Relaxed surfaces of Sc2Ti3Si4 (P21/c)

Miller indices refer to the conventional cell with roughly a = 6.9 Å, b = 6.9 Å, c = 6.7 Å, beta = 109.0°. A slab's termination, or an adsorbate's site, needn't be the most stable one. Unless it was free, the lattice is the bulk crystal's, which may come from another functional.

A (100) slab (8 Sc, 16 Si and 12 Ti atoms), relaxed in r2SCAN:
36
Lattice="6.6503 0 0 0 6.8483 0 0 0 26.8376" pbc="T T F"
Si 0.154 0.157 7.525
Si 3.48 3.267 7.525
Sc 1.185 4.544 8.189
Sc 4.51 5.728 8.189
Ti 2.17 1.297 8.538
Ti 5.495 2.127 8.538
Si 5.812 4.268 10.088
Si 2.487 6.004 10.088
Ti 0 0.004 10.208
Si 4.174 0.864 10.237
Si 0.848 2.56 10.237
Ti 3.325 3.421 10.208
Ti 1.148 4.652 11.756
Ti 4.473 5.621 11.756
Sc 2.202 1.176 12.185
Sc 5.528 2.248 12.185
Si 3.311 3.657 12.9
Si 6.636 6.616 12.9
Si 4.449 0.233 13.938
Si 1.124 3.192 13.938
Sc 5.557 4.601 14.652
Sc 2.232 5.672 14.652
Ti 6.611 1.228 15.082
Ti 3.286 2.196 15.082
Ti 1.109 3.428 16.629
Si 3.586 4.288 16.601
Si 0.261 5.984 16.601
Ti 4.434 6.845 16.629
Si 1.948 0.844 16.75
Si 5.273 2.58 16.75
Ti 5.589 4.721 18.3
Ti 2.264 5.551 18.3
Sc 6.574 1.12 18.649
Sc 3.249 2.304 18.649
Si 0.955 3.581 19.312
Si 4.28 6.691 19.312

A (110) slab (12 Sc, 24 Si and 18 Ti atoms), relaxed in r2SCAN with the first 18 atoms held:
54
Lattice="6.6503 0 0 2.216 9.4362 0 0 0 27.9696" pbc="T T F"
Sc 1.134 4.714 12.161
Si 0.85 1.819 12.273
Si 2.189 7.396 12.279
Sc 4.407 8.901 12.722
Ti 3.325 2.485 12.817
Sc 4.46 5.505 12.911
Si 5.8 3.151 13.36
Si 6.677 7.01 13.354
Sc 5.516 0.256 13.472
Si 2.475 4.392 14.536
Ti 1.131 2.282 14.825
Ti 2.194 6.965 14.862
Si 3.299 0.779 14.951
Ti 6.65 4.97 15.172
Si 3.352 9.161 15.393
Ti 4.456 2.975 15.483
Ti 5.519 7.659 15.519
Si 4.175 5.549 15.808
Si 3.17 6.309 7.547
Si 2.245 2.28 7.56
Sc 3.424 9.142 7.574
Sc 4.299 3.928 8.122
Ti 5.51 6.985 8.228
Sc 4.397 0.537 8.34
Si 6.679 2.024 8.508
Si 8.007 7.586 8.52
Sc 1.14 4.698 8.767
Si 4.695 8.824 9.875
Ti 2.169 1.999 10.13
Ti 3.299 6.743 10.109
Si 5.54 5.255 10.219
Ti 8.853 9.433 10.445
Si 3.361 4.182 10.714
Ti 5.557 2.687 10.752
Ti 6.719 7.443 10.754
Si 4.169 0.595 11.121
Sc 5.57 0.258 16.886
Si 6.607 2.952 16.991
Si 7.492 6.787 16.972
Sc 2.2 4.408 17.406
Sc 2.242 1.067 17.615
Ti 3.319 7.457 17.557
Si 5.799 8.139 18.053
Si 4.492 2.527 18.15
Sc 5.493 5.244 18.247
Si 2.485 9.39 19.3
Ti 6.817 2.516 19.528
Ti 7.784 7.301 19.465
Si 3.192 5.735 19.683
Ti 4.414 0.47 19.82
Si 7.659 4.8 20.015
Ti 3.047 3.178 20.113
Ti 4.483 7.898 20.117
Si 2.035 0.982 20.509

A (001) slab (16 Sc, 32 Si and 24 Ti atoms), relaxed in r2SCAN:
72
Lattice="6.8596 0 0 0 13.6966 0 0 0 27.4874" pbc="T T F"
Ti 1.212 3.537 7.609
Sc 5.593 1.262 8.032
Sc 5.673 7.976 8.038
Si 0.763 6.007 8.133
Si 0.621 13.026 8.111
Si 3.655 3.116 8.314
Si 3.815 9.839 8.395
Ti 2.12 1.155 9.001
Ti 5.631 4.625 9.028
Ti 2.192 8.005 9.043
Ti 5.637 11.5 8.998
Si 0.227 2.606 9.763
Si 4.268 6.616 9.843
Si 0.23 9.423 9.766
Si 4.244 13.466 9.8
Sc 2.205 11.48 9.901
Sc 2.246 4.64 10.128
Ti 6.825 0.013 10.583
Ti 6.855 6.852 10.58
Sc 4.571 2.257 11.032
Sc 4.591 9.118 11.046
Si 2.554 0.221 11.435
Si 6.636 4.285 11.429
Si 6.644 11.151 11.378
Si 2.574 7.083 11.477
Ti 1.14 2.19 12.193
Ti 4.626 5.605 12.185
Ti 1.152 9.051 12.165
Ti 4.622 12.453 12.155
Si 5.998 0.857 12.923
Si 3.183 3.651 12.893
Si 6.013 7.696 12.912
Si 3.193 10.508 12.894
Sc 1.189 5.678 13.327
Sc 1.194 12.528 13.312
Ti 5.794 10.277 13.727
Ti 5.776 3.42 13.761
Sc 3.517 1.169 14.175
Sc 3.522 8.019 14.16
Si 1.518 3.188 14.594
Si 5.558 6.001 14.576
Si 1.528 10.045 14.594
Si 5.573 12.84 14.565
Ti 0.089 1.243 15.332
Ti 3.56 4.645 15.322
Ti 0.085 8.092 15.303
Ti 3.571 11.506 15.295
Si 2.137 6.613 16.01
Si 4.927 2.545 16.109
Si 4.935 9.411 16.058
Si 2.157 13.476 16.052
Sc 0.12 4.578 16.442
Sc 0.14 11.44 16.456
Ti 4.716 6.845 16.907
Ti 4.746 13.684 16.904
Sc 2.465 9.057 17.36
Sc 2.506 2.217 17.586
Si 0.443 7.08 17.644
Si 0.467 0.231 17.688
Si 4.481 4.273 17.721
Si 4.484 11.09 17.724
Ti 2.519 5.692 18.445
Ti 5.933 2.197 18.49
Ti 5.94 9.072 18.459
Ti 2.591 12.542 18.486
Si 0.896 3.858 19.092
Si 1.056 10.581 19.173
Si 4.09 0.67 19.376
Sc 5.898 5.721 19.45
Si 3.949 7.689 19.355
Sc 5.977 12.434 19.456
Ti 3.499 10.16 19.879

A (30-2) slab (20 Sc, 40 Si and 30 Ti atoms), relaxed in r2SCAN:
90
Lattice="6.8483 0 0 0 20.2338 0 0 0 24.4334" pbc="T T F"
Si 5.848 1.912 7.437
Si 4.425 12.028 7.437
Ti 5.603 4.533 7.555
Ti 4.669 14.65 7.555
Sc 2.255 5.601 7.939
Sc 1.17 15.718 7.939
Ti 3.431 2.533 7.968
Si 6.628 6.808 7.969
Si 3.067 8.437 8.019
Ti 6.842 12.65 7.968
Si 3.644 16.924 7.969
Si 0.357 18.553 8.019
Sc 5.52 9.651 8.13
Sc 4.752 19.768 8.13
Si 0.846 3.234 8.308
Si 2.578 13.351 8.308
Ti 1.129 0.695 8.475
Ti 2.295 10.812 8.475
Ti 4.631 7.002 9.549
Ti 5.641 17.119 9.549
Si 4.231 4.395 9.579
Si 6.042 14.512 9.579
Si 3.185 0.799 9.966
Sc 1.139 8.071 9.984
Si 0.239 10.916 9.966
Sc 2.285 18.188 9.984
Ti 6.84 5.081 10.06
Si 3.638 9.38 10.149
Ti 3.433 15.198 10.06
Si 6.634 19.497 10.149
Sc 5.665 2.133 10.21
Sc 4.608 12.25 10.21
Ti 2.159 3.163 10.541
Ti 1.265 13.28 10.541
Si 2.546 5.767 10.625
Si 0.878 15.884 10.625
Si 5.979 6.958 11.708
Ti 5.652 9.557 11.702
Si 4.294 17.075 11.708
Ti 4.621 19.674 11.702
Sc 1.179 0.521 12.085
Sc 2.245 10.638 12.085
Si 3.647 1.818 12.241
Si 0.223 3.367 12.192
Ti 3.424 7.651 12.217
Si 6.626 11.935 12.241
Si 3.201 13.484 12.192
Ti 0 17.768 12.217
Sc 4.603 4.664 12.348
Sc 5.669 14.781 12.348
Ti 1.197 5.744 12.731
Si 0.87 8.344 12.726
Ti 2.227 15.861 12.731
Si 2.555 18.46 12.726
Si 4.302 9.535 13.808
Si 5.97 19.652 13.808
Ti 5.583 2.022 13.892
Ti 4.689 12.139 13.892
Sc 2.24 3.052 14.223
Sc 1.184 13.169 14.223
Si 3.21 5.922 14.284
Si 0.214 16.039 14.284
Ti 3.416 0.103 14.373
Sc 5.709 7.231 14.449
Ti 0.008 10.22 14.373
Sc 4.563 17.348 14.449
Si 6.609 4.386 14.468
Si 3.663 14.503 14.468
Si 0.807 0.79 14.855
Ti 2.217 8.3 14.885
Si 2.617 10.907 14.855
Ti 1.207 18.417 14.885
Ti 4.553 4.49 15.958
Ti 5.719 14.607 15.958
Si 4.27 1.951 16.126
Si 6.002 12.068 16.126
Sc 1.328 5.651 16.304
Sc 2.096 15.768 16.304
Si 3.782 6.865 16.415
Si 6.491 16.982 16.415
Ti 0.007 2.652 16.465
Si 0.22 8.494 16.464
Sc 4.594 9.701 16.494
Ti 3.418 12.769 16.465
Si 3.204 18.611 16.464
Sc 5.679 19.817 16.494
Ti 2.179 0.652 16.878
Ti 1.245 10.769 16.878
Si 2.423 3.273 16.996
Si 1.001 13.39 16.996

A (11-3) slab (20 Sc, 40 Si and 30 Ti atoms), relaxed in r2SCAN:
90
Lattice="9.693 0 0 3.35 14.4627 0 0 0 24.3556" pbc="T T F"
Si 6.528 11.408 7.465
Ti 5.587 5.832 7.748
Ti 10.33 5.862 7.721
Sc 3.166 3.26 7.767
Si 6.021 3.363 7.844
Sc 3.2 8.607 7.759
Si 11.343 10.84 7.868
Si 3.731 14.109 7.938
Ti 8.065 1.518 7.962
Si 10.116 3.402 8.041
Si 7.999 6.714 7.98
Ti 9.733 8.721 8.016
Si 9.315 14.084 7.986
Ti 4.147 11.595 8.308
Si 3.167 5.847 8.393
Ti 8.89 11.56 8.363
Sc 6.535 14.079 8.352
Sc 6.502 8.901 8.524
Ti 5.614 1.566 9.584
Sc 8.028 4.22 9.579
Si 11.353 7.333 9.56
Sc 11.378 13.248 9.641
Ti 0.696 1.53 9.694
Ti 4.855 4.38 10.008
Si 6.529 6.542 10.024
Si 3.197 2.132 10.149
Si 4.493 9.78 10.066
Si 8.506 9.755 10.089
Ti 6.51 11.611 10.11
Si 4.54 13.437 10.096
Si 8.537 13.452 10.163
Sc 1.668 4.545 10.427
Ti 4.111 7.223 10.416
Ti 9.009 7.213 10.411
Si 8.032 1.418 10.532
Sc 11.35 9.916 10.461
Si 6.526 2.958 11.612
Sc 6.493 8.919 11.834
Ti 4.063 11.662 11.838
Sc 6.537 14.249 11.835
Ti 8.88 11.613 11.879
Si 1.686 2.149 12.094
Si 3.658 5.394 12.117
Si 9.385 5.359 12.11
Ti 0 0 12.178
Ti 1.675 7.231 12.178
Si 3.658 9.104 12.246
Si 9.385 9.069 12.239
Si 11.357 12.314 12.261
Sc 6.506 0.214 12.52
Ti 4.163 2.85 12.476
Ti 8.98 2.801 12.518
Sc 6.55 5.544 12.522
Si 6.517 11.505 12.743
Si 5.011 13.044 13.824
Sc 1.693 4.546 13.894
Ti 8.932 7.24 13.94
Ti 4.034 7.25 13.944
Sc 11.375 9.918 13.929
Si 4.506 1.011 14.193
Ti 6.533 2.852 14.246
Si 9.845 12.33 14.207
Si 8.502 1.026 14.259
Si 4.537 4.708 14.267
Si 8.55 4.682 14.29
Si 6.514 7.921 14.331
Ti 8.188 10.083 14.348
Sc 1.665 1.214 14.714
Ti 12.347 12.933 14.661
Si 1.69 7.129 14.796
Sc 5.015 10.243 14.777
Ti 7.429 12.897 14.771
Sc 6.541 5.562 15.832
Sc 6.508 0.384 16.004
Ti 4.153 2.903 15.992
Ti 8.896 2.867 16.047
Si 9.876 8.616 15.963
Ti 3.31 5.742 16.34
Si 2.927 11.061 16.315
Si 3.728 0.379 16.37
Si 9.312 0.354 16.418
Si 5.044 7.749 16.375
Ti 4.978 12.945 16.393
Si 1.7 3.622 16.487
Si 7.022 11.1 16.511
Sc 9.843 5.855 16.597
Ti 2.713 8.6 16.635
Ti 7.456 8.63 16.608
Sc 9.877 11.203 16.589
Si 6.515 3.055 16.89
